Relaxed structures: Pbam PbZrO3(001) on F-43m CdS(100)

1 cell of PbZrO3(001) on 4 of CdS(100), with [100] along [001]; the film is strained by −0.3% and −0.7% in the plane and +0.6% along its normal. The learned potential PET-MAD placed the film on the substrate, for up to three pairs of terminations. DFT then relaxed up to 6 Å on each side of the interface, with the rest of the substrate held and the rest of the film rigid, and the same atoms of each slab alone.

The interface (32 Cd, 72 O, 24 Pb, 32 S and 24 Zr atoms), relaxed in r2SCAN+rVV10:
184
Lattice="4.1451 4.1451 0 -8.2902 8.2902 0 0 0 60.48" pbc="T T F"
Cd 0.002 8.282 7.02
Cd -4.143 12.427 7.02
S -1.817 4.143 7.221
S 1.823 4.144 7.224
S -5.963 8.288 7.221
S -2.323 8.289 7.224
Cd -2.072 2.071 8.714
Cd -6.217 6.216 8.714
Cd -2.072 6.214 8.711
Cd -6.217 10.359 8.711
S 0.001 2.061 10.196
S -4.144 6.206 10.196
S 0 6.23 10.196
S -4.145 10.375 10.196
Cd 0 0 11.646
Cd -4.145 4.145 11.646
Cd 0 4.145 11.646
Cd -4.145 8.29 11.646
S -2.072 4.145 13.111
S 2.072 4.145 13.111
S -6.218 8.29 13.111
S -2.072 8.29 13.111
Cd -2.072 2.072 14.577
Cd 2.072 2.072 14.577
Cd -6.218 6.218 14.577
Cd -2.072 6.218 14.577
S 0 2.072 16.042
S -4.145 6.218 16.042
S 0 6.218 16.042
S -4.145 10.363 16.042
Cd 0 0 17.508
Cd -4.145 4.145 17.508
Cd 0 4.145 17.508
Cd -4.145 8.29 17.508
S -2.072 4.145 18.973
S 2.072 4.145 18.973
S -6.218 8.29 18.973
S -2.072 8.29 18.973
Cd -2.072 2.072 20.439
Cd 2.072 2.072 20.439
Cd -6.218 6.218 20.439
Cd -2.072 6.218 20.439
S 0 2.072 21.904
S -4.145 6.218 21.904
S 0 6.218 21.904
S -4.145 10.363 21.904
Cd 0 0 23.37
Cd -4.145 4.145 23.37
Cd 0 4.145 23.37
Cd -4.145 8.29 23.37
S -2.058 4.119 24.826
S 2.058 4.176 24.827
S -6.201 8.277 24.826
S -2.09 8.303 24.827
Cd 2.08 2.085 26.25
Cd -6.217 6.217 26.323
Cd -2.072 6.206 26.256
Cd -2.067 2.078 26.353
S 0.046 1.786 27.749
S -4.123 5.913 27.747
S -0.039 6.513 27.747
S -4.168 10.668 27.748
Cd -4.145 8.29 28.125
Cd 0.026 4.151 28.194
O 2.032 6.128 30.341
O -4.227 8.282 30.301
O -0.09 4.135 30.386
O -2.108 10.306 30.505
Zr -0.107 2.05 30.653
Zr -4.232 6.195 30.654
Zr 0.023 6.236 30.657
Zr -4.127 10.37 30.657
O 2.005 2.011 30.875
O 4.056 4.108 30.949
O -4.058 4.164 30.933
O -2.081 6.32 30.86
Pb 2.174 4.158 32.546
Pb -2.175 8.09 32.537
Pb -6.194 8.491 32.529
O -0.414 2.211 32.624
Pb -2.248 4.144 32.59
O 0.327 6.075 32.626
O -4.262 6.615 32.618
O -4.092 9.942 32.62
O 3.904 4.114 34.379
O -3.971 4.169 34.385
O -2.083 6.399 34.396
O -6.283 10.168 34.397
Zr -0.014 2.099 34.69
Zr -4.222 6.189 34.691
Zr -0.062 6.181 34.695
Zr -4.149 10.389 34.687
O -0.045 4.14 34.897
O -2.111 10.359 34.893
O 2.035 6.209 35.07
O -4.181 8.287 35.068
O 0.119 1.695 36.738
Pb -2.294 3.928 36.737
Pb 2.218 4.355 36.739
O -3.834 6.054 36.738
O -0.192 6.588 36.738
Pb -2.332 8.127 36.739
Pb -6.045 8.453 36.739
O -4.528 10.517 36.738
O 2.035 6.214 38.407
O -4.178 8.287 38.408
O -0.041 4.142 38.61
O -2.11 10.36 38.624
Zr -0.01 2.108 38.794
Zr -4.215 6.186 38.795
Zr -0.065 6.176 38.793
Zr -4.152 10.389 38.794
O 3.883 4.11 39.059
O -3.961 4.174 39.063
O -2.078 6.436 39.056
O -6.288 10.131 39.052
O -0.486 2.114 40.857
Pb -2.325 4.017 40.856
Pb 2.246 4.274 40.86
O 0.417 6.166 40.858
O -4.223 6.668 40.858
Pb -2.253 8.096 40.856
Pb -6.122 8.479 40.86
O -4.147 9.904 40.858
O 3.881 4.11 42.657
O -3.955 4.173 42.656
O -2.078 6.439 42.658
O -6.288 10.131 42.663
Zr -0.01 2.109 42.921
Zr -4.215 6.186 42.922
Zr -0.065 6.177 42.923
Zr -4.151 10.388 42.921
O -0.043 4.142 43.106
O -2.11 10.359 43.09
O 2.035 6.209 43.31
O -4.181 8.287 43.308
O 0.119 1.695 44.977
Pb -2.294 3.928 44.976
Pb 2.218 4.355 44.979
O -3.834 6.054 44.977
O -0.192 6.588 44.978
Pb -2.332 8.127 44.978
Pb -6.045 8.453 44.979
O -4.528 10.517 44.977
O 2.035 6.214 46.646
O -4.178 8.287 46.648
O -0.041 4.142 46.849
O -2.11 10.36 46.864
Zr -0.01 2.108 47.034
Zr -4.215 6.186 47.034
Zr -0.065 6.176 47.033
Zr -4.152 10.389 47.034
O 3.883 4.11 47.298
O -3.961 4.174 47.302
O -2.078 6.436 47.296
O -6.288 10.131 47.291
O -0.572 2.184 49.067
Pb -2.312 4.045 49.081
Pb 2.228 4.257 49.087
O 0.329 6.246 49.149
Pb -2.21 8.089 49.08
Pb -6.142 8.474 49.086
O -4.071 9.821 49.068
O -4.147 6.581 49.151
O 1.968 2.099 50.572
O -4.154 12.364 50.57
Zr 0.005 2.078 51.083
O -3.648 4.188 51.085
O -2.063 6.748 51.087
Zr -4.176 10.399 51.083
Zr -0.02 6.09 51.219
Zr -4.307 6.229 51.221
O -0.371 4.093 51.357
O -2.159 10.018 51.354
O 2.058 5.77 51.6
O -4.632 8.307 51.596
O 0.382 1.377 53.025
O -4.873 10.776 53.026
Pb -2.571 4.072 53.162
O -3.694 6.042 53.19
O -0.208 6.704 53.19
Pb -2.178 7.828 53.159
Pb 2.571 4.524 53.507
Pb -5.872 8.818 53.505

The strained slab of Pbam PbZrO3(001) alone (72 O, 24 Pb and 24 Zr atoms), relaxed in r2SCAN+rVV10:
120
Lattice="4.1451 4.1451 0 -8.2902 8.2902 0 0 0 38.4" pbc="T T F"
O 2.039 6.213 7.561
O -4.173 8.286 7.553
O -0.035 4.142 7.74
O -2.107 10.364 7.741
Zr -0.13 2.139 8.015
Zr 0.063 6.145 8.018
Zr -4.25 6.312 8.015
Zr -4.112 10.261 8.013
O 4.032 4.102 8.2
O -4.103 4.181 8.2
O -2.067 6.29 8.205
O -6.291 10.279 8.194
Pb 2.233 4.084 9.828
Pb -2.298 4.206 9.827
Pb -2.046 8.094 9.829
Pb -6.319 8.477 9.827
O -4.316 6.605 9.95
O -4.048 9.972 9.948
O -0.416 2.202 9.951
O 0.353 6.076 9.953
O 3.944 4.113 11.689
O -4.013 4.17 11.689
O -2.079 6.377 11.69
O -6.28 10.191 11.699
Zr -0.016 2.11 12.027
Zr -4.218 6.197 12.025
Zr -0.052 6.175 12.028
Zr -4.142 10.376 12.023
O -0.036 4.141 12.259
O -2.107 10.361 12.252
O 2.039 6.21 12.4
O -4.176 8.287 12.398
O 0.123 1.695 14.068
Pb -2.29 3.928 14.067
Pb 2.222 4.355 14.069
O -3.83 6.054 14.068
O -0.188 6.588 14.068
Pb -2.328 8.127 14.069
Pb -6.041 8.453 14.07
O -4.524 10.517 14.068
O 2.04 6.214 15.737
O -4.174 8.287 15.738
O -0.037 4.142 15.94
O -2.106 10.36 15.955
Zr -0.005 2.109 16.125
Zr -4.211 6.186 16.125
Zr -0.061 6.176 16.124
Zr -4.148 10.389 16.125
O 3.887 4.111 16.389
O -3.957 4.174 16.393
O -2.074 6.436 16.386
O -6.284 10.131 16.382
O -0.482 2.114 18.188
Pb -2.321 4.018 18.187
Pb 2.25 4.274 18.19
O 0.421 6.166 18.188
O -4.218 6.669 18.188
Pb -2.248 8.096 18.187
Pb -6.118 8.479 18.19
O -4.143 9.904 18.188
O 3.885 4.111 19.987
O -3.95 4.173 19.986
O -2.074 6.44 19.988
O -6.284 10.131 19.994
Zr -0.006 2.109 20.251
Zr -4.211 6.186 20.252
Zr -0.061 6.177 20.253
Zr -4.147 10.389 20.251
O -0.039 4.142 20.436
O -2.106 10.359 20.42
O 2.039 6.21 20.64
O -4.176 8.287 20.638
O 0.123 1.695 22.308
Pb -2.29 3.928 22.307
Pb 2.222 4.355 22.309
O -3.83 6.054 22.307
O -0.188 6.588 22.308
Pb -2.328 8.127 22.309
Pb -6.041 8.453 22.309
O -4.524 10.517 22.308
O 2.04 6.214 23.977
O -4.174 8.287 23.978
O -0.037 4.142 24.179
O -2.106 10.36 24.194
Zr -0.005 2.109 24.364
Zr -4.211 6.186 24.364
Zr -0.061 6.176 24.363
Zr -4.148 10.389 24.364
O 3.887 4.111 24.629
O -3.957 4.174 24.632
O -2.074 6.436 24.626
O -6.284 10.131 24.622
O -0.568 2.185 26.398
Pb -2.308 4.045 26.412
Pb 2.233 4.257 26.417
Pb -2.206 8.089 26.41
Pb -6.138 8.474 26.417
O -4.066 9.821 26.398
O 0.333 6.247 26.479
O -4.143 6.581 26.481
O 1.972 2.099 27.902
O -4.15 12.364 27.9
Zr 0.009 2.078 28.414
O -3.644 4.188 28.415
O -2.059 6.748 28.417
Zr -4.172 10.4 28.413
Zr -0.015 6.09 28.549
Zr -4.303 6.229 28.551
O -0.366 4.094 28.688
O -2.155 10.019 28.684
O 2.062 5.77 28.93
O -4.628 8.307 28.926
O 0.386 1.378 30.355
O -4.868 10.777 30.356
Pb -2.567 4.072 30.492
O -3.69 6.042 30.52
O -0.204 6.704 30.52
Pb -2.174 7.829 30.489
Pb 2.575 4.524 30.837
Pb -5.867 8.819 30.835

The interface (32 Cd, 72 O, 24 Pb, 32 S and 24 Zr atoms), relaxed in r2SCAN+rVV10:
184
Lattice="4.1451 4.1451 0 -8.2902 8.2902 0 0 0 60.48" pbc="T T F"
Cd 0.002 8.282 7.128
Cd -4.143 12.427 7.128
S -1.817 4.143 7.329
S 1.823 4.144 7.332
S -5.963 8.288 7.329
S -2.323 8.289 7.332
Cd -2.072 2.071 8.822
Cd -6.217 6.216 8.822
Cd -2.072 6.214 8.819
Cd -6.217 10.359 8.819
S 0.001 2.061 10.305
S -4.144 6.206 10.305
S 0 6.23 10.304
S -4.145 10.375 10.304
Cd 0 0 11.754
Cd -4.145 4.145 11.754
Cd 0 4.145 11.754
Cd -4.145 8.29 11.754
S -2.072 4.145 13.22
S 2.072 4.145 13.22
S -6.218 8.29 13.22
S -2.072 8.29 13.22
Cd -2.072 2.072 14.685
Cd 2.072 2.072 14.685
Cd -6.218 6.218 14.685
Cd -2.072 6.218 14.685
S 0 2.072 16.151
S -4.145 6.218 16.151
S 0 6.218 16.151
S -4.145 10.363 16.151
Cd 0 0 17.616
Cd -4.145 4.145 17.616
Cd 0 4.145 17.616
Cd -4.145 8.29 17.616
S -2.072 4.145 19.082
S 2.072 4.145 19.082
S -6.218 8.29 19.082
S -2.072 8.29 19.082
Cd -2.072 2.072 20.547
Cd 2.072 2.072 20.547
Cd -6.218 6.218 20.547
Cd -2.072 6.218 20.547
S 0 2.072 22.013
S -4.145 6.218 22.013
S 0 6.218 22.013
S -4.145 10.363 22.013
Cd 0 0 23.478
Cd -4.145 4.145 23.478
Cd 0 4.145 23.478
Cd -4.145 8.29 23.478
S -2.055 4.133 24.934
S 2.056 4.165 24.936
S -6.204 8.274 24.936
S -2.088 8.308 24.933
Cd -2.073 2.08 26.433
Cd 2.062 2.074 26.366
Cd -2.076 6.222 26.374
Cd -2.083 10.359 26.441
S -4.122 5.925 27.847
S 0.019 1.776 27.867
S -0.022 6.516 27.856
S -4.184 10.671 27.854
Cd 0.016 4.147 28.278
Cd -4.185 8.298 28.252
O -4.127 8.308 30.433
O 0.228 4.166 30.454
O -6.173 6.225 30.526
O -2.028 2.324 30.634
Zr -0.02 2.032 30.773
Zr -4.14 6.244 30.765
Zr 0.055 6.243 30.758
Zr -4.003 10.406 30.773
O -2.033 6.125 30.869
O 4.113 4.16 31.003
O -6.179 10.343 31.046
O -0.03 8.306 31.099
Pb -2.113 4.159 32.529
Pb 2.02 3.945 32.623
O -0.114 2.44 32.735
O 0.196 5.943 32.723
O -4.322 6.496 32.73
Pb -6.069 8.514 32.716
O -3.923 10.026 32.737
Pb -1.868 8.305 32.77
O -4.093 4.16 34.357
O -6.169 10.399 34.373
O -2.027 6.303 34.64
O -8.203 8.306 34.588
Zr 0.02 2.068 34.803
Zr -4.07 6.236 34.795
Zr 0.04 6.214 34.791
Zr -4.081 10.411 34.804
O -2.061 10.123 35.033
O -1.998 2.258 35.073
O 0.219 4.191 35.112
O -4.346 8.266 35.067
O 0.5 2.033 36.85
Pb -2.169 3.963 36.849
Pb 1.903 4.029 36.849
O -4.063 5.771 36.85
O 0.006 6.681 36.85
O -4.548 10.416 36.849
Pb -5.961 8.431 36.852
Pb -1.894 8.491 36.852
O 0.274 4.185 38.648
O -4.325 8.268 38.649
O -1.994 2.307 38.65
O -2.059 10.143 38.656
Zr 0.018 2.044 38.915
Zr 0.013 6.198 38.914
Zr -4.068 6.255 38.913
Zr -4.072 10.411 38.913
O -2.027 6.226 39.082
O -8.25 8.299 39.098
O -4.097 4.154 39.3
O -6.172 10.367 39.302
O -0.108 2.455 40.97
Pb 1.934 3.94 40.969
Pb -2.249 3.994 40.971
O 0.394 6.066 40.969
O -4.445 6.384 40.969
Pb -5.989 8.512 40.971
Pb -1.817 8.465 40.971
O -3.943 9.998 40.969
O -4.095 4.154 42.64
O -6.171 10.371 42.638
O -8.248 8.299 42.841
O -2.027 6.227 42.856
Zr 0.018 2.043 43.025
Zr 0.013 6.198 43.026
Zr -4.068 6.256 43.026
Zr -4.071 10.411 43.026
O -1.994 2.303 43.288
O 0.268 4.186 43.294
O -4.324 8.268 43.29
O -2.06 10.143 43.283
O 0.5 2.033 45.089
Pb -2.169 3.963 45.088
Pb 1.903 4.029 45.088
O -4.063 5.771 45.089
O 0.006 6.681 45.09
Pb -5.961 8.431 45.091
Pb -1.894 8.491 45.091
O -4.548 10.416 45.089
O -1.994 2.307 46.89
O 0.274 4.185 46.887
O -4.325 8.268 46.889
O -2.059 10.143 46.895
Zr 0.018 2.044 47.154
Zr 0.013 6.198 47.154
Zr -4.068 6.255 47.153
Zr -4.072 10.411 47.153
O -2.027 6.226 47.321
O -8.25 8.299 47.338
O -4.097 4.154 47.539
O -6.172 10.367 47.541
O -0.132 2.442 49.21
Pb 1.946 3.926 49.196
Pb -2.251 3.985 49.195
O 0.4 6.048 49.21
O -4.451 6.405 49.21
Pb -6.001 8.518 49.195
Pb -1.807 8.467 49.193
O -3.92 10.013 49.21
O -4.1 4.153 50.732
O -6.173 10.369 50.73
O -2.026 6.228 51.205
O -8.248 8.299 51.195
Zr 0.031 2.069 51.277
Zr -4.089 6.241 51.277
Zr 0.039 6.21 51.279
Zr -4.083 10.381 51.275
O -1.968 2.505 51.572
O 0.471 4.213 51.576
O -4.524 8.239 51.573
O -2.086 9.945 51.57
O -4.76 10.465 53.248
O 0.704 1.98 53.251
O -4.012 5.564 53.25
O -0.045 6.883 53.252
Pb 1.95 3.834 53.401
Pb -2.344 3.991 53.399
Pb -1.714 8.458 53.395
Pb -6.002 8.61 53.402

The strained slab of Pbam PbZrO3(001) alone (72 O, 24 Pb and 24 Zr atoms), relaxed in r2SCAN+rVV10:
120
Lattice="4.1451 4.1451 0 -8.2902 8.2902 0 0 0 38.4" pbc="T T F"
O -6.16 6.211 7.676
O -4.124 8.322 7.687
O -2.069 2.279 7.885
O 0.23 4.124 7.877
O 4.022 4.124 8.033
O -2.072 6.064 8.029
Zr -0.027 2.044 8.095
Zr -0.005 6.162 8.093
Zr -4.184 6.372 8.08
Zr -3.965 10.302 8.082
O -0.04 8.291 8.326
O -6.187 10.304 8.328
Pb 2.082 3.99 9.662
Pb -2.2 4.128 9.651
O -0.168 2.21 10.031
O 0.151 6.016 10.03
O -4.374 6.45 10.036
O -3.874 10.118 10.036
Pb -1.77 8.366 10.134
Pb -6.123 8.569 10.141
O 2.13 2.142 11.671
O -4.057 4.173 11.676
O -2.023 6.381 11.995
O -8.092 8.318 11.977
Zr 0.015 2.096 12.122
Zr -4.047 6.249 12.122
Zr 0.048 6.21 12.116
Zr -4.085 10.441 12.125
O -4.396 8.277 12.326
O -2.061 10.083 12.331
O -2.001 2.216 12.425
O 0.168 4.192 12.432
O 0.497 2.04 14.165
Pb -2.172 3.97 14.164
Pb 1.9 4.037 14.164
O -4.066 5.778 14.165
O 0.003 6.688 14.165
Pb -5.964 8.438 14.168
Pb -1.897 8.498 14.167
O -4.551 10.424 14.165
O -1.997 2.314 15.966
O 0.271 4.193 15.963
O -4.328 8.275 15.965
O -2.062 10.15 15.971
Zr 0.015 2.051 16.23
Zr 0.011 6.205 16.23
Zr -4.071 6.263 16.229
Zr -4.074 10.418 16.229
O -2.029 6.233 16.397
O -8.253 8.307 16.414
O -4.1 4.161 16.615
O -6.175 10.374 16.617
O -0.111 2.462 18.285
Pb 1.931 3.947 18.284
Pb -2.252 4.001 18.286
O 0.392 6.074 18.285
O -4.447 6.391 18.285
Pb -5.991 8.519 18.286
Pb -1.819 8.472 18.287
O -3.946 10.005 18.285
O -4.098 4.161 19.956
O -6.174 10.378 19.954
O -2.03 6.234 20.172
O -8.251 8.306 20.157
Zr 0.015 2.05 20.341
Zr 0.01 6.205 20.342
Zr -4.071 6.263 20.341
Zr -4.074 10.418 20.342
O -1.997 2.31 20.603
O 0.265 4.193 20.61
O -4.327 8.275 20.606
O -2.062 10.15 20.599
O 0.497 2.04 22.405
Pb -2.172 3.97 22.404
Pb 1.9 4.037 22.404
O -4.066 5.778 22.405
O 0.003 6.688 22.405
Pb -5.964 8.438 22.407
Pb -1.897 8.498 22.407
O -4.551 10.424 22.405
O -1.997 2.314 24.205
O 0.271 4.193 24.203
O -4.328 8.275 24.204
O -2.062 10.15 24.211
Zr 0.015 2.051 24.47
Zr 0.011 6.205 24.469
Zr -4.071 6.263 24.468
Zr -4.074 10.418 24.468
O -2.029 6.233 24.637
O -8.253 8.307 24.653
O -4.1 4.161 24.855
O -6.175 10.374 24.857
O -0.135 2.449 26.526
Pb 1.943 3.933 26.511
Pb -2.254 3.992 26.51
O 0.397 6.055 26.525
O -4.454 6.412 26.525
Pb -6.004 8.526 26.511
Pb -1.81 8.474 26.509
O -3.923 10.02 26.525
O -4.103 4.16 28.048
O -6.175 10.376 28.046
O -2.029 6.236 28.52
O -8.25 8.306 28.51
Zr 0.028 2.076 28.592
Zr -4.092 6.248 28.592
Zr 0.036 6.217 28.594
Zr -4.086 10.388 28.591
O -1.97 2.513 28.888
O 0.468 4.22 28.892
O -4.527 8.246 28.888
O -2.089 9.953 28.885
O 0.701 1.987 30.566
O -4.014 5.572 30.566
O -0.048 6.89 30.568
O -4.763 10.473 30.564
Pb 1.947 3.841 30.717
Pb -2.347 3.998 30.715
Pb -1.717 8.465 30.71
Pb -6.005 8.617 30.718

The interface (32 Cd, 72 O, 24 Pb, 32 S and 24 Zr atoms), relaxed in r2SCAN+rVV10:
184
Lattice="4.1451 4.1451 0 -8.2902 8.2902 0 0 0 60.48" pbc="T T F"
Cd 0.002 8.282 7.013
Cd -4.143 12.427 7.013
S -1.817 4.143 7.214
S 1.823 4.144 7.217
S -5.963 8.288 7.214
S -2.323 8.289 7.217
Cd -2.072 2.071 8.707
Cd -6.217 6.216 8.707
Cd -2.072 6.214 8.705
Cd -6.217 10.359 8.705
S 0.001 2.061 10.19
S -4.144 6.206 10.19
S 0 6.23 10.19
S -4.145 10.375 10.19
Cd 0 0 11.639
Cd -4.145 4.145 11.639
Cd 0 4.145 11.639
Cd -4.145 8.29 11.639
S -2.072 4.145 13.105
S 2.072 4.145 13.105
S -6.218 8.29 13.105
S -2.072 8.29 13.105
Cd -2.072 2.072 14.571
Cd 2.072 2.072 14.571
Cd -6.218 6.218 14.571
Cd -2.072 6.218 14.571
S 0 2.072 16.036
S -4.145 6.218 16.036
S 0 6.218 16.036
S -4.145 10.363 16.036
Cd 0 0 17.502
Cd -4.145 4.145 17.502
Cd 0 4.145 17.502
Cd -4.145 8.29 17.502
S -2.072 4.145 18.967
S 2.072 4.145 18.967
S -6.218 8.29 18.967
S -2.072 8.29 18.967
Cd -2.072 2.072 20.433
Cd 2.072 2.072 20.433
Cd -6.218 6.218 20.433
Cd -2.072 6.218 20.433
S 0 2.072 21.898
S -4.145 6.218 21.898
S 0 6.218 21.898
S -4.145 10.363 21.898
Cd 0 0 23.364
Cd -4.145 4.145 23.364
Cd 0 4.145 23.364
Cd -4.145 8.29 23.364
S -2.063 4.139 24.811
S 2.061 4.135 24.817
S -6.213 8.296 24.819
S -2.084 8.303 24.814
Cd 2.037 2.072 26.292
Cd -2.034 6.222 26.255
Cd 2.048 6.214 26.278
Cd -2.107 10.375 26.275
S -4.137 5.987 27.694
S -0.036 1.808 27.764
S -0.001 6.427 27.802
S -4.177 10.587 27.812
Cd -0.01 4.107 28.439
Cd -4.128 8.283 28.446
Pb 2.264 2.358 30.545
Pb -2.448 6.006 30.519
O 0.607 4.12 30.606
Pb 2.023 5.986 30.609
O -4.128 7.706 30.623
O 3.46 4.221 30.732
O -4.256 4.755 30.747
Pb -5.992 6.221 30.654
O -2.033 4.498 32.389
O 0.38 6.258 32.421
O -6.282 7.873 32.417
O -4.53 10.303 32.389
Zr 0.008 0.014 32.658
O -0.039 2.082 32.691
Zr -0.031 4.151 32.659
Zr -0.026 8.244 32.68
Zr -4.166 8.306 32.681
O -2.102 8.361 32.704
O -4.133 6.228 33.147
O 2.047 4.132 33.167
Pb 2.227 2.309 34.749
O -3.777 3.998 34.743
O -0.198 4.481 34.721
Pb 1.889 5.996 34.741
Pb -6.026 6.396 34.733
O -4.52 8.467 34.727
O -4.012 12.063 34.734
Pb -2.323 6.025 34.752
O 2.05 4.151 36.402
O -4.168 6.22 36.4
O -0.023 2.074 36.618
O -2.095 8.288 36.603
Zr 0.007 0.033 36.788
Zr -0.051 4.114 36.788
Zr -4.128 8.32 36.788
Zr -0.061 8.264 36.787
O 0.199 6.252 37.05
O -4.396 10.332 37.045
O -2.063 4.369 37.056
O -6.272 8.067 37.053
O 0.431 4.107 38.852
O 3.667 4.183 38.851
O -4.216 4.601 38.851
Pb -2.22 6.004 38.85
Pb 1.859 6.077 38.85
Pb -6.108 6.43 38.854
O -4.123 7.843 38.851
Pb -6.048 10.497 38.853
O -2.064 4.375 40.649
O 0.202 6.252 40.652
O -6.272 8.066 40.651
O -4.396 10.332 40.657
Zr 0.006 0.033 40.914
Zr -0.051 4.114 40.916
Zr -4.128 8.32 40.915
Zr -0.06 8.264 40.916
O -0.023 2.074 41.084
O -2.095 8.286 41.1
O 2.05 4.149 41.301
O -4.173 6.219 41.304
Pb 2.216 2.284 42.973
O -3.794 3.993 42.971
O -0.183 4.495 42.971
Pb -2.309 6.035 42.97
Pb 1.89 5.997 42.972
Pb -6.027 6.403 42.972
O -4.542 8.448 42.971
O -4.01 12.091 42.971
O 2.05 4.151 44.642
O -4.168 6.22 44.64
O -2.095 8.288 44.843
O -0.023 2.074 44.858
Zr 0.007 0.033 45.028
Zr -0.051 4.114 45.028
Zr -4.128 8.32 45.028
Zr -0.061 8.264 45.027
O -2.063 4.369 45.296
O 0.199 6.252 45.289
O -6.272 8.067 45.292
O -4.396 10.332 45.285
O 0.431 4.107 47.091
O 3.667 4.183 47.091
O -4.216 4.601 47.091
Pb -2.22 6.004 47.09
Pb 1.859 6.077 47.09
Pb -6.108 6.43 47.093
O -4.123 7.843 47.09
Pb -6.048 10.497 47.093
O -2.064 4.375 48.889
O 0.202 6.252 48.891
O -6.272 8.066 48.89
O -4.396 10.332 48.897
Zr 0.003 0.025 49.148
Zr -0.049 4.124 49.148
Zr -4.143 8.321 49.143
Zr -0.049 8.265 49.144
O -0.023 2.074 49.269
O -2.095 8.29 49.295
O 2.05 4.147 49.627
O -4.17 6.219 49.627
O -0.258 4.341 51.226
O -8.078 8.096 51.226
O 0.191 8.063 51.224
O -4.376 8.521 51.224
Pb -2.347 6.182 51.348
Pb 2.084 2.317 51.363
Pb 2.009 5.97 51.367
Pb -5.996 6.255 51.354
O 2.052 4.144 52.883
O -4.166 6.218 52.879
O -0.022 2.073 53.207
Zr -0.164 4.159 53.173
Zr -0.009 8.155 53.168
Zr -8.175 8.277 53.172
O -2.093 8.287 53.202
Zr -4.182 8.427 53.169
O -2.134 4.279 53.493
O 0.116 6.179 53.474
O -6.201 8.159 53.49
O -4.301 10.401 53.479

The strained slab of Pbam PbZrO3(001) alone (72 O, 24 Pb and 24 Zr atoms), relaxed in r2SCAN+rVV10:
120
Lattice="4.1451 4.1451 0 -8.2902 8.2902 0 0 0 36" pbc="T T F"
Pb 2.177 2.382 6.555
Pb 1.891 5.902 6.552
Pb -2.423 6.069 6.551
Pb -5.942 6.363 6.551
O 0.621 4.061 6.68
O 3.449 4.225 6.68
O -4.267 4.802 6.681
O -4.097 7.63 6.681
O -2.045 4.59 8.366
O 0.409 6.28 8.367
O -6.319 7.84 8.367
O -4.63 10.296 8.37
Zr -0.047 4.138 8.646
Zr 4.118 4.149 8.646
Zr -4.175 8.299 8.647
Zr -0.043 8.277 8.647
O -0.033 2.071 8.695
O -2.109 8.288 8.702
O 2.036 4.145 9.17
O -4.181 6.216 9.171
Pb 2.211 2.29 10.736
O -3.812 3.976 10.713
O -0.205 4.507 10.713
Pb -2.33 6.04 10.734
Pb 1.863 5.995 10.737
Pb -6.032 6.393 10.733
O -4.551 8.456 10.713
O -4.013 12.07 10.713
O 2.036 4.148 12.386
O -4.182 6.217 12.384
O -0.036 2.071 12.602
O -2.108 8.285 12.587
Zr -0.006 0.029 12.772
Zr -0.064 4.111 12.772
Zr -4.142 8.317 12.772
Zr -0.074 8.261 12.771
O -2.077 4.366 13.04
O 0.185 6.248 13.034
O -6.285 8.064 13.036
O -4.41 10.328 13.029
O 0.418 4.104 14.835
O 3.654 4.179 14.835
O -4.229 4.598 14.835
Pb -2.233 6.001 14.834
Pb 1.846 6.074 14.834
Pb -6.122 6.427 14.837
O -4.136 7.84 14.835
Pb -6.062 10.494 14.837
O -2.077 4.372 16.633
O 0.189 6.248 16.636
O -6.285 8.062 16.635
O -4.409 10.329 16.641
Zr -0.007 0.03 16.898
Zr -0.065 4.111 16.9
Zr -4.141 8.316 16.899
Zr -0.073 8.261 16.9
O -0.037 2.071 17.067
O -2.108 8.283 17.084
O 2.037 4.146 17.285
O -4.186 6.216 17.287
Pb 2.203 2.281 18.957
O -3.808 3.989 18.955
O -0.196 4.492 18.955
Pb -2.322 6.032 18.954
Pb 1.877 5.994 18.956
Pb -6.041 6.399 18.956
O -4.555 8.445 18.955
O -4.024 12.088 18.955
O 2.036 4.148 20.625
O -4.182 6.217 20.624
O -0.036 2.071 20.841
O -2.108 8.285 20.827
Zr -0.006 0.029 21.011
Zr -0.064 4.111 21.012
Zr -4.142 8.317 21.012
Zr -0.074 8.261 21.011
O -2.077 4.366 21.28
O 0.185 6.248 21.273
O -6.285 8.064 21.276
O -4.41 10.328 21.269
O 0.418 4.104 23.075
O 3.654 4.179 23.075
O -4.229 4.598 23.075
Pb -2.233 6.001 23.073
Pb 1.846 6.074 23.074
Pb -6.122 6.427 23.077
O -4.136 7.84 23.074
Pb -6.062 10.494 23.077
O -2.077 4.372 24.873
O 0.189 6.248 24.875
O -6.285 8.062 24.874
O -4.409 10.329 24.88
Zr -0.011 0.022 25.132
Zr -0.062 4.12 25.132
Zr -4.156 8.318 25.127
Zr -0.062 8.261 25.128
O -0.037 2.071 25.253
O -2.108 8.287 25.279
O 2.036 4.144 25.611
O -4.183 6.216 25.611
O -0.271 4.337 27.21
O -8.091 8.093 27.209
O 0.178 8.059 27.208
O -4.389 8.518 27.208
Pb 2.071 2.313 27.346
Pb -2.36 6.178 27.331
Pb -6.009 6.252 27.338
Pb 1.996 5.967 27.351
O 2.038 4.14 28.867
O -4.179 6.215 28.862
O -0.036 2.07 29.191
Zr -0.178 4.156 29.157
Zr -0.022 8.152 29.152
Zr -8.188 8.274 29.156
O -2.106 8.284 29.186
Zr -4.195 8.424 29.152
O -2.147 4.276 29.477
O 0.102 6.175 29.458
O -6.215 8.156 29.474
O -4.314 10.397 29.463
